Relaxed crystal structures

V3Rh5 (Amm2), relaxed in r2SCAN:
{"group": "Amm2", "cell": {"a": 4.29, "b": 5.416, "c": 9.29}, "sites": [["V", "2a", 0, 0, 0], ["V", "2a", 0, 0, 0.4953], ["V", "2b", 0.5, 0, 0.6717], ["Rh", "2b", 0.5, 0, 0.1662], ["Rh", "4d", 0, 0.2499, 0.2422], ["Rh", "4e", 0.5, 0.2481, 0.9201]]}
